Relaxed structures from a DFT study of interstitial Si near the interface of SiO2 on Si3N4

They can include metastable forms and reference structures, such as a clean host or a free molecule. Learned potentials proposed many of the starting structures, and made any amorphous part.

A periodic cell (H22N162O150Si195, charge +1, net moment 1 μB), relaxed in HSE06:
529
Lattice="11.3 11.3 0 -11.3 11.3 0 0.0291 0.0511 25.4063" pbc="T T T"
O 6.306 10.153 0.135
Si 6.856 8.628 0.215
O -4.987 10.136 0.163
O -2.183 17.051 0.232
Si -4.438 8.608 0.252
Si -8.085 9.738 0.315
Si 3.209 9.707 0.308
O -0.803 10.53 0.262
O 10.461 10.58 0.344
N 1.857 17.828 0.342
O -2.294 5.874 0.373
N 1.804 6.45 0.357
N -0.583 7.827 0.419
N -0.578 19.173 0.352
Si -1.737 13.438 0.617
Si -1.69 2.238 0.705
O 4.952 5.92 0.761
N -7.113 8.366 0.813
N 4.196 8.362 0.813
O 4.986 17.21 0.782
N 1.671 9.243 0.875
N 1.667 20.592 0.879
O -0.24 2.926 0.96
Si 1.259 13.197 1.019
Si -5.238 16.086 1.021
Si 1.124 1.994 1.067
N -7.519 11.138 1.114
N 3.758 11.13 1.09
O -0.268 14.269 1.07
Si 6.141 16.101 1.077
N -3.067 14.286 1.166
N -3.02 3.086 1.304
Si 3.457 3.782 1.324
Si -5.8 10.872 1.312
Si 5.497 10.907 1.278
Si 3.508 15.143 1.289
Si -1.282 17.906 1.254
Si -1.291 6.59 1.418
O 2.636 13.784 1.537
N 6.245 12.336 1.623
N -5.037 12.287 1.679
O -8.765 13.799 1.678
N -6.22 14.772 1.699
N 5.099 14.817 1.711
N -4.686 7.946 1.835
N 6.644 7.976 1.809
Si -0.684 11.04 1.817
N -2.036 12.113 1.756
N 9.234 12.16 1.847
Si 10.584 11.112 1.907
N -0.093 5.491 2.015
Si 1.532 6.103 1.975
N 0.002 16.899 1.956
Si 1.622 17.506 1.972
N 0.68 12.097 2.129
Si -3.53 12.842 2.076
Si 7.752 12.892 2.089
N 0.648 0.858 2.23
N 2.71 4.919 2.337
N 2.688 16.22 2.319
N -4.254 16.569 2.345
N -4.19 5.277 2.432
Si -6.282 8.393 2.383
Si 5.048 8.404 2.368
Si -0.271 15.304 2.408
Si 1.313 9.156 2.57
Si -3.313 15.194 2.643
Si 1.295 20.525 2.577
Si -5.771 13.446 2.744
Si 5.503 13.458 2.721
N -2.148 18.257 2.734
Si -3.274 3.885 2.815
N -0.322 9.728 2.828
N -6.108 10.026 2.825
N 5.2 10.047 2.795
N -2.151 7.099 2.902
Si -7.543 11.012 2.912
Si 3.751 11.003 2.89
Si -3.889 18.198 2.885
N -0.335 21.051 2.864
Si -3.909 6.913 2.961
H -1.029 9.013 2.958
H -1.016 20.322 3.039
N 1.496 7.518 3.074
N 1.481 18.868 3.068
N -1.732 15.49 3.161
N 7.052 13.842 3.421
N -4.164 13.857 3.39
Si -0.327 4.599 3.468
H 3.737 6.818 3.504
N -8.921 10.184 3.532
N 2.376 10.159 3.511
N 0.86 14.569 3.45
H 3.613 18.15 3.487
N 4.276 12.571 3.62
N -1.818 3.829 3.747
N 4.507 7.445 3.693
N -6.917 7.464 3.692
N -6.98 12.559 3.658
Si 0.687 1.664 3.85
N 0.861 3.397 3.755
Si 0.7 12.871 3.772
Si 2.252 15.515 3.822
Si 2.369 4.205 3.855
Si -1.541 17.111 3.891
H -1.599 1.804 4.142
H -1.569 13.219 4.172
N -0.877 12.509 4.354
N -0.85 1.219 4.476
Si -1.648 6.706 4.543
N -0.14 5.989 4.645
N 6.976 7.274 4.572
N -4.497 7.359 4.58
N 2.419 5.644 4.715
Si 1.353 6.897 4.721
N 2.253 16.931 4.707
Si 1.311 18.293 4.716
N -9.347 12.424 4.914
N 1.932 12.399 4.872
N -0.261 17.623 4.9
N 3.424 3.504 5
N 3.281 14.812 4.987
N -2.869 5.546 5.11
Si -9.403 10.702 5.133
Si 1.882 10.674 5.107
Si -7.782 13.145 5.127
Si 3.482 13.157 5.09
N -2.733 16.64 5.061
Si -6.081 7.192 5.166
Si 5.354 7.16 5.168
H 7.385 13.773 5.222
H -3.723 13.918 5.275
H -0.768 14.803 5.3
Si -2.278 4.011 5.464
N 0.302 10.412 5.664
N 0.343 21.669 5.726
N -2.054 7.768 5.85
Si 10.282 11.54 5.816
Si -1.051 11.598 5.755
Si -3.533 6.833 5.919
Si -2.005 15.3 5.882
Si 3.209 16.298 5.934
Si -3.357 18.002 5.887
Si 3.314 4.977 5.95
N 4.881 5.633 5.994
N 8.039 14.017 5.973
N 4.787 16.953 5.992
N -3.11 14.004 6.093
N 1.878 7.684 6.192
N 3.067 10.126 6.241
N 1.923 19.02 6.176
N -8.211 10.15 6.261
N 8.93 10.598 6.339
N -2.399 10.671 6.276
H -0.444 4.979 6.363
H 5.538 10.673 6.417
N -1.97 18.874 6.435
N 5.105 8.257 6.521
H -5.734 10.657 6.481
N -6.239 8.258 6.565
Si -0.74 17.681 6.583
N -1.126 4.288 6.65
N -7.122 12.824 6.7
N 4.144 12.837 6.657
Si -7.937 8.526 6.817
Si 3.389 8.497 6.771
Si -2.016 9.077 6.896
Si -7.013 11.13 7.006
Si 4.266 11.136 6.964
N -1.443 16.241 7.221
Si -2.033 20.369 7.155
N -0.566 0.83 7.336
N -0.595 12.194 7.269
N -4.301 17.801 7.314
N 2.29 5.16 7.363
N -4.338 6.534 7.379
Si 0.33 10.677 7.376
Si -5.505 16.548 7.416
N 2.241 16.489 7.376
Si 5.727 16.571 7.411
Si 0.369 21.932 7.431
Si -3.829 13.792 7.626
Si 7.441 13.808 7.564
N -5.24 14.824 7.648
N 6.018 14.851 7.633
Si 1.847 6.788 7.73
Si 1.746 18.111 7.721
Si 6.348 8.09 7.837
N -3.607 9.149 7.753
Si -3.324 10.889 7.763
Si 7.935 10.917 7.772
Si -4.981 8.125 7.855
N 7.64 9.198 7.853
N -0.547 9.304 7.939
N 6.761 12.192 7.913
N -4.497 12.171 7.952
N 1.595 11.575 8.126
Si -6.626 13.837 8.1
Si 4.627 13.857 8.07
N -0.511 20.611 8.083
Si -1.05 3.794 8.246
N -9.664 11.506 8.186
N 0.583 3.152 8.277
N 3.192 7.681 8.301
N 0.47 14.558 8.268
N 3.108 18.999 8.333
Si 0.525 1.49 8.435
Si 0.477 12.868 8.379
N -2.388 2.725 8.515
Si -1.132 15.254 8.546
Si 1.959 4.059 8.628
N -2.376 14.064 8.599
Si 1.906 15.398 8.643
N -7.084 10.85 8.731
N 4.188 10.865 8.687
N 4.912 5.532 8.835
N 4.851 16.852 8.835
N 0.599 6.961 8.921
N -8.035 14.381 8.888
N 3.193 14.373 8.854
N 0.563 18.247 9.053
N -2.411 11.167 9.192
N 8.848 11.195 9.199
Si 5.631 11.688 9.237
Si 0.244 8.613 9.279
Si -5.634 11.673 9.264
Si 4.312 7.004 9.433
Si 2.564 11.006 9.408
Si 4.261 18.332 9.436
Si 0.278 19.924 9.416
N -5.7 8.148 9.457
N 5.631 8.124 9.453
Si -8.697 10.979 9.477
N -1.074 4.874 9.575
Si -1.896 12.761 9.613
Si 9.397 12.778 9.606
H -6.004 16.281 9.593
H 5.261 16.315 9.59
N -6.203 13.164 9.726
N 5.056 13.182 9.685
N 1.683 9.572 9.832
N 1.732 20.851 9.941
N -0.219 1.27 9.994
N -0.213 12.601 9.959
N -1.079 16.136 9.981
H -1.923 4.864 10.12
N 1.716 4.838 10.154
Si 0.256 5.751 10.188
N 1.734 16.143 10.203
N -4.818 10.64 10.301
N 6.437 10.674 10.305
Si -7.734 13.605 10.43
Si 3.534 13.615 10.406
Si 0.289 17.06 10.366
Si -3.236 11.165 10.687
Si 8.024 11.205 10.691
N -8.89 12.309 10.693
N 2.394 12.306 10.665
H -1.694 15.885 10.739
Si -5.423 9.133 10.843
Si 5.878 9.136 10.827
N -0.388 8.684 10.87
N 3.871 6.488 11.022
H -2.494 7.047 11.026
N -2.864 12.861 11.003
N 8.431 12.898 11.003
N 3.876 17.816 11.043
N -0.348 20.002 10.998
H -2.441 18.347 11.144
Si 2.933 5.025 11.346
Si 0.653 0.869 11.398
Si 1.182 9.217 11.439
Si 0.654 12.164 11.357
Si 2.964 16.339 11.374
Si 1.224 20.532 11.548
N -7.619 14.787 11.716
N 3.684 14.783 11.705
N -0.124 6.259 11.822
Si -1.318 7.543 11.754
O -4.238 8.737 11.917
O 7.064 8.754 11.906
N -6.806 9.185 11.919
N 4.485 9.165 11.9
Si -1.28 18.863 11.875
N -0.068 17.594 11.981
N -2.572 10.74 12.235
N 8.702 10.766 12.231
Si -7.495 7.649 12.338
Si 3.776 7.635 12.304
N -10.318 10.706 12.324
N 0.95 10.677 12.254
N 2.047 8.02 12.372
Si -2.203 12.451 12.504
Si 9.084 12.473 12.507
N 2.097 19.344 12.478
N -0.512 1.597 12.614
N -0.504 12.893 12.583
O 2.238 5.426 12.77
O 2.3 16.739 12.817
Si 1.159 6.626 12.916
O -5.67 16.046 12.933
O 5.616 16.044 12.928
Si -3.846 9.929 13
Si 7.443 9.937 13.002
N -5.184 11.066 13.032
N 6.094 11.059 13.035
Si 1.233 17.942 13.027
Si 4.547 14.834 13.248
N -1.675 8.165 13.309
Si 4.618 10.237 13.3
Si -6.663 10.254 13.319
Si -6.748 14.843 13.254
N -1.668 19.505 13.404
H -1.112 8.985 13.506
O -8.001 11.147 13.544
O 3.27 11.12 13.492
O -5.86 13.55 13.587
O 5.428 13.542 13.572
H -1.097 20.311 13.632
N 4.667 7.052 13.743
O -3.23 12.926 13.689
O 8.05 12.928 13.697
N -6.609 7.057 13.765
Si 1.71 10.745 13.775
Si -9.561 10.779 13.843
Si -5.265 5.957 13.915
O -3.818 6.742 13.885
Si -5.273 17.272 13.914
O -3.831 18.074 13.91
Si -4.768 12.447 13.959
Si 6.513 12.441 13.959
Si 0.127 1.902 14.147
Si 0.14 13.188 14.116
O 1.209 3.091 14.194
O 1.229 14.37 14.152
O 0.842 6.894 14.493
Si -2.869 7.935 14.512
O 3.621 3.739 14.613
N -3.709 9.436 14.646
O 0.931 11.863 14.606
O 3.625 15.027 14.612
O 0.908 18.201 14.595
Si -2.894 19.266 14.564
O 1.53 9.427 14.658
N 7.558 9.458 14.659
O -10.362 11.893 14.655
O 1.562 20.761 14.731
N 4.84 9.544 14.887
N -6.422 9.55 14.893
O -1.03 2.2 15.209
Si 4.521 7.914 15.235
O -1.007 13.508 15.184
O -5.078 5.149 15.318
Si -6.736 7.925 15.253
O -5.083 16.465 15.319
Si 2.266 3.297 15.418
Si 1.539 8.025 15.441
Si 2.26 14.587 15.397
O -4.886 11.831 15.47
O 6.37 11.839 15.473
Si 1.593 19.358 15.513
Si -4.99 10.192 15.625
Si 6.265 10.2 15.626
O 3.053 7.62 15.817
O 3.11 18.959 15.88
O -2.172 7.751 15.953
O -2.212 19.094 16.015
O 2.42 13.18 16.24
O -5.608 7.399 16.32
O 5.633 7.393 16.326
O -8.856 13.189 16.256
O 1.528 15.67 16.409
O 1.549 4.367 16.456
Si -4.937 5.959 16.705
Si -4.962 17.267 16.712
Si -1.048 2.009 16.805
O -0.764 5.796 16.815
Si -1.045 13.313 16.78
O -0.801 17.104 16.83
O 0.831 8.249 16.865
O 0.858 19.556 16.922
O -2.548 12.888 17.114
Si -1.978 6.774 17.22
O -5.138 9.955 17.232
O 6.127 9.967 17.236
O 8.76 12.864 17.154
O 0.098 0.987 17.278
O -3.445 6.069 17.325
O 0.083 12.27 17.253
Si -2.003 18.092 17.259
Si 0.234 4.668 17.398
Si -9.597 12.221 17.381
Si 1.688 12.203 17.364
Si 0.227 15.979 17.368
O -3.476 17.396 17.352
O -0.709 3.38 17.549
O -9.324 10.601 17.506
O 1.967 10.584 17.485
O -0.696 14.677 17.536
O -5.813 16.408 17.741
O 5.486 16.436 17.742
Si 1.219 9.256 18.086
Si 1.231 20.584 18.127
O -6.59 14.083 18.398
O 4.672 14.108 18.401
Si -3.313 13.072 18.512
Si 7.973 13.092 18.533
O -1.623 7.49 18.643
Si -5.46 10.763 18.603
Si 5.828 10.778 18.61
O -3.999 14.537 18.621
O 7.271 14.55 18.585
O -0.212 9.695 18.715
O -4.451 11.988 18.672
O 6.842 11.998 18.688
O -9.02 12.889 18.742
O 2.256 12.88 18.727
Si -5.474 15.203 18.744
Si 5.804 15.217 18.735
O -1.624 18.8 18.682
O -0.206 21.011 18.745
O -6.909 11.46 18.769
O 4.379 11.476 18.772
O 0.616 5.097 18.894
O 0.662 16.411 18.85
Si -7.457 12.94 19.144
Si 3.816 12.95 19.139
O 2.087 8.402 19.187
O 2.113 19.743 19.221
Si -1.314 8.824 19.522
Si -1.316 20.146 19.549
O -2.213 12.716 19.637
O 9.047 12.806 19.695
O -2.735 9.54 19.769
O 8.563 9.568 19.777
O -5.262 9.821 19.913
O 6.035 9.849 19.927
O 3.825 6.558 20.196
O -5.548 15.931 20.178
O 5.741 15.928 20.178
O 3.846 17.878 20.217
Si 0.742 4.966 20.494
Si 2.497 7.466 20.465
Si 0.744 16.296 20.451
Si 2.519 18.79 20.481
O 1.836 3.801 20.736
O -7.374 13.399 20.69
O 3.888 13.402 20.691
Si -3.932 9.816 20.837
Si 7.369 9.851 20.846
O 1.817 15.122 20.751
O 1.313 6.435 20.925
O 1.32 17.755 20.906
O -0.676 8.718 21.023
Si 4.827 5.609 21.067
Si 4.844 16.918 21.079
O -0.684 20.057 21.055
Si -2.323 12.242 21.175
Si 8.971 12.298 21.225
O -0.68 15.878 21.182
O -0.645 4.543 21.28
Si 3.13 3.233 21.517
O -3.633 11.303 21.459
O 7.676 11.328 21.488
Si 3.123 14.555 21.514
O -1.064 11.329 21.605
O 10.254 11.383 21.578
O 2.869 8.448 21.714
O 2.897 19.767 21.73
O -2.344 13.681 21.921
O 3.991 4.536 21.956
O -5.498 6.52 21.988
O 5.765 6.545 21.967
O -4.04 8.701 22.007
O 7.249 8.725 22.007
O 8.956 13.71 22.021
O 3.986 15.85 21.957
Si -0.468 9.917 22.116
Si -0.449 21.285 22.114
Si -1.303 14.86 22.316
Si -1.26 3.549 22.444
O 1.1 10.239 22.386
O -10.171 10.285 22.357
O -8.643 13.756 22.829
Si -4.487 7.397 22.877
Si 6.782 7.416 22.851
O 2.645 13.807 22.851
O -0.039 14.041 22.882
O -0.026 2.672 22.989
Si -9.1 9.233 22.955
Si 2.177 9.182 22.963
O -3.236 17.797 23.248
O -3.203 6.493 23.292
O -1.199 9.392 23.458
O -1.173 20.815 23.477
Si 1.344 14.305 23.619
O -2.065 15.579 23.551
Si 1.39 2.921 23.682
O -1.974 4.324 23.68
O 1.435 4.598 23.766
O 1.271 8.122 23.797
O 1.398 15.966 23.777
O 1.285 19.469 23.776
O 3.651 6.533 23.995
O 3.688 17.852 23.982
O -8.082 9.847 24.072
O 3.207 9.808 24.065
Si -3.004 16.624 24.342
Si -2.963 5.356 24.433
N -5.191 7.783 24.394
N 6.086 7.79 24.375
Si 2.533 5.478 24.584
H -1.502 13.096 24.642
Si 2.543 16.835 24.564
H 9.513 13.109 24.739
O 1.468 1.865 24.912
O 1.279 13.228 24.85
O -4.378 4.765 25.014
Si -1.351 9.197 25.045
O -4.409 16.067 24.975
Si -6.597 7.165 25.128
Si 4.679 7.168 25.111
Si -1.359 20.586 25.052
O 3.348 4.209 25.186
O 3.34 15.553 25.154
O 8.434 8.842 25.311
Si 1.075 7.958 25.385
O -2.864 8.854 25.365
Si 1.09 19.322 25.363
